Relaxed surfaces of La3TaIn2Sr2O12 (P-1)

Miller indices refer to the conventional cell with roughly a = 5.8 Å, b = 6.0 Å, c = 8.4 Å, alpha = 90.0°, beta = 90.0°, gamma = 90.0°. A slab's termination, or an adsorbate's site, needn't be the most stable one. Unless it was free, the lattice is the bulk crystal's, which may come from another functional.

A (001) slab (4 In, 6 La, 24 O, 4 Sr and 2 Ta atoms), relaxed in r2SCAN with the first 20 atoms held:
40
Lattice="5.7552 0 0 -0.0313 6.0681 0 0 0 31.0965" pbc="T T F"
O 1.158 4.422 12.149
O 1.762 1.528 12.196
In 0.052 0.237 12.597
In 2.914 3.271 12.597
O 4.67 2.12 13.044
O 4.066 5.014 12.998
Sr 3.002 0.579 14.514
La 5.682 3.646 14.559
O 0.598 5.999 14.591
O 2.274 3.082 14.883
O 3.918 4.976 16.214
O 4.563 2.306 16.311
La 0.069 0.316 16.794
Ta 2.931 3.35 16.794
O 1.299 4.393 17.276
O 1.945 1.723 17.373
O 3.589 3.618 18.705
O 5.265 0.701 18.997
La 0.181 3.053 19.029
Sr 2.892 0.052 19.073
O 3.784 4.862 7.963
La 5.744 0.101 8.268
O 4.516 2.165 8.25
Ta 3.053 3.263 8.711
O 1.782 1.751 8.889
O 1.35 4.4 9.046
O 5.324 0.45 10.482
O 3.58 3.484 10.492
La 0.219 2.876 10.582
Sr 2.794 6.027 10.612
O 1.807 1.665 20.599
O 1.155 4.584 20.589
In 0.029 0.443 21.035
In 2.995 3.452 20.996
O 4.777 2.351 21.402
O 4.025 5.272 21.36
Sr 2.841 0.797 22.792
La 0.233 3.86 22.816
O 0.55 0.047 23.074
O 2.353 3.218 23.081

A (-112) slab (8 In, 12 La, 48 O, 8 Sr and 4 Ta atoms), relaxed in r2SCAN:
80
Lattice="8.3418 0 0 -0.3049 11.7976 0 0 0 27.1468" pbc="T T F"
O 3.973 0.915 8.227
O 0.031 4.89 8.212
O 4.365 6.601 8.153
O 0.594 10.278 8.201
O 6.177 3.035 8.642
La 4.049 8.61 8.875
Sr 6.103 0.143 9.04
La 6.265 5.512 8.989
O 6.37 9.384 9.027
In -0.07 3.067 9.145
Sr 2.176 5.599 9.077
La 2.129 0.226 9.231
In 4.235 2.709 9.312
O 1.675 8.057 9.369
Ta -0.069 8.963 9.358
O 2.121 2.924 9.504
O 8.23 1.074 9.788
O 7.551 7.223 10.263
O 4.532 4.522 10.433
O 3.514 10.639 10.439
O 4.929 1.47 11.005
O 7.837 4.045 11.039
O 4.168 7.736 11.005
O 0.209 9.83 10.976
O 1.896 5.871 11.556
O 2.329 0.688 11.844
La 8.311 0.149 12.032
In 8.154 5.936 12.001
La 2.111 8.494 12.007
Sr 1.777 3.264 12.05
In 3.996 5.871 12.081
Sr 6.209 8.598 12.085
Ta 3.864 11.704 12.066
O 5.752 11.089 12.214
La 5.978 3.295 12.295
O 6.1 5.873 12.615
O 3.805 4.046 13.198
O 3.254 10.219 13.241
O 0.237 7.6 13.307
O 7.794 1.976 13.382
O 4.497 0.966 13.765
O 3.407 7.139 13.84
O 0.391 4.521 13.906
O -0.16 10.694 13.949
O 5.886 8.866 14.532
O 6.234 3.651 14.933
La 6.008 11.444 14.852
La 3.98 2.793 15.114
Ta 8.122 3.035 15.081
Sr 5.777 6.141 15.062
La 1.533 6.246 15.14
In 3.832 8.804 15.146
In 7.99 8.868 15.066
Sr 1.867 11.476 15.097
O 1.62 2.253 15.302
O 1.748 8.869 15.591
O 7.362 1.472 16.142
O 7.818 7.003 16.142
O 4.149 10.694 16.108
O 3.435 4.909 16.171
O 0.13 4.101 16.708
O 7.454 10.218 16.714
O 4.435 7.517 16.883
O 4.061 1.868 17.359
O 1.828 0.018 17.643
In 8.055 0.233 17.834
Ta 3.713 5.776 17.789
O 1.969 6.683 17.778
La 1.821 2.716 17.916
In 3.714 11.672 18.001
Sr 6.188 2.799 18.107
O 5.616 5.356 18.12
Sr 1.468 9.141 18.07
La 5.721 9.227 18.158
La 7.937 6.129 18.272
O 5.809 11.705 18.505
O -0.024 2.026 18.92
O 3.051 4.462 18.945
O 3.613 9.85 18.935
O 7.621 8.139 18.994

A (112) slab (8 In, 12 La, 48 O, 8 Sr and 4 Ta atoms), relaxed in r2SCAN:
80
Lattice="8.3849 0 0 -0.351 11.7317 0 0 0 27.4596" pbc="T T F"
O 0.162 10.594 8.173
O 4.743 0.678 8.28
O -0.035 4.593 8.443
O 4.069 6.664 8.462
O 6.255 8.945 8.712
La 6.462 11.418 9.007
La 4.555 2.71 9.143
Sr 2.315 11.353 9.075
La 2.095 5.995 9.243
Sr 6.396 6.102 9.19
O 2.29 3.62 9.43
In 4.362 8.552 9.374
In 0.044 8.948 9.372
O 6.948 2.273 9.463
Ta 0.315 3.112 9.56
O 2.307 8.883 9.759
O 1.053 1.312 9.923
O 0.004 7.053 10.247
O 5.171 4.536 10.648
O 4.571 10.741 10.626
O 7.781 10.167 10.924
O 4.796 7.762 11.239
O 4.316 1.757 11.286
O 0.102 3.872 11.255
O 2.414 5.914 11.569
La 0.539 0.217 12.04
Ta 4.732 0.027 12.241
Sr 2.492 3.312 12.181
In 4.577 5.929 12.239
In 0.405 6.051 12.239
La 6.305 3.181 12.283
O 6.59 0.738 12.398
La 2.741 8.744 12.381
O 2.471 11.219 12.41
Sr 6.695 8.704 12.484
O 6.744 5.931 12.788
O 0.706 7.913 13.347
O 4.833 10.184 13.362
O 4.342 4.167 13.469
O 1.197 1.795 13.628
O 3.928 7.212 13.831
O 0.784 4.84 13.99
O 4.419 1.094 14.113
O -0.059 10.554 14.098
O 6.766 3.076 14.672
Sr 6.816 0.303 14.975
O 2.304 9.52 15.049
La 2.385 0.263 15.078
O 6.92 8.269 15.061
In 4.721 2.956 15.221
In 0.548 3.078 15.221
La 7.205 5.826 15.177
Ta 0.393 8.98 15.219
Sr 2.634 5.695 15.278
La 4.586 8.79 15.42
O 2.711 3.093 15.891
O 0.329 1.245 16.221
O 5.024 5.135 16.205
O 0.81 7.25 16.174
O 5.378 10.572 16.535
O -0.046 4.471 16.812
O 0.204 9.997 16.834
O 5.122 1.954 17.213
O 4.072 7.695 17.537
O 2.818 0.124 17.7
Ta 4.811 5.895 17.899
O 2.836 5.387 18.03
O 6.562 6.734 17.996
In 5.081 0.059 18.087
In 0.763 0.455 18.086
La 3.031 3.012 18.217
Sr 7.115 2.905 18.27
La 0.57 6.297 18.317
Sr 2.459 9.386 18.384
La 6.697 9.32 18.453
O 7.255 0.062 18.748
O 1.057 2.343 18.998
O 5.16 4.414 19.017
O 0.383 8.329 19.18
O 4.612 10.145 19.287

A (1-10) slab (6 In, 9 La, 36 O, 6 Sr and 3 Ta atoms), relaxed in r2SCAN:
60
Lattice="8.3418 0 0 0.1387 8.3943 0 0 0 28.1561" pbc="T T F"
O 3.936 3.709 7.886
O 3.878 0.58 8.071
Sr 5.888 2.279 8.222
La 2.365 2.29 8.367
O 8.306 2.264 8.841
O 6.238 8.391 9.543
O 6.279 4.376 9.723
Ta 4.147 0.004 9.887
In 4.168 4.396 9.858
O 3.937 6.527 9.896
La 8.469 8.377 9.876
In 8.302 4.115 10.017
O 2.054 3.87 10.237
O 2.249 0.533 10.316
O 4.466 2.087 10.273
O 0.127 6.185 10.482
La 6.293 6.174 11.67
O 4.865 8.15 11.848
Sr 2.205 6.075 11.872
O 7.876 3.599 12.038
O 4.515 4.666 11.993
O 7.869 0.489 12.136
Sr 1.772 2.24 12.205
La 5.905 2.178 12.198
O 3.84 2.168 13.48
O 7.576 6.469 13.697
O 1.764 7.753 13.707
O 1.891 4.544 13.754
In 4.018 4.156 14.078
In 8.189 4.156 14.078
La 4.088 8.353 14.078
Ta 8.259 8.353 14.078
O 6.273 0.558 14.449
O 6.146 3.767 14.403
O 0.461 1.842 14.459
O 4.196 6.143 14.676
La 2.132 6.133 15.958
Sr 6.265 6.072 15.952
O 0.168 7.823 16.021
O 0.161 4.712 16.118
O 3.522 3.646 16.163
O 3.172 0.161 16.308
Sr 5.832 2.236 16.284
La 1.744 2.137 16.486
O 7.91 2.126 17.674
O 5.788 7.778 17.84
O 5.983 4.442 17.919
O 3.571 6.225 17.883
In 8.076 4.197 18.139
O 4.1 1.784 18.26
In 3.869 3.915 18.298
Ta 3.889 8.307 18.269
La 8.048 8.329 18.28
O 1.758 3.935 18.433
O 1.938 8.315 18.613
O 8.073 6.047 19.315
La 5.672 6.022 19.789
Sr 2.148 6.033 19.934
O 4.158 7.731 20.085
O 4.101 4.603 20.27
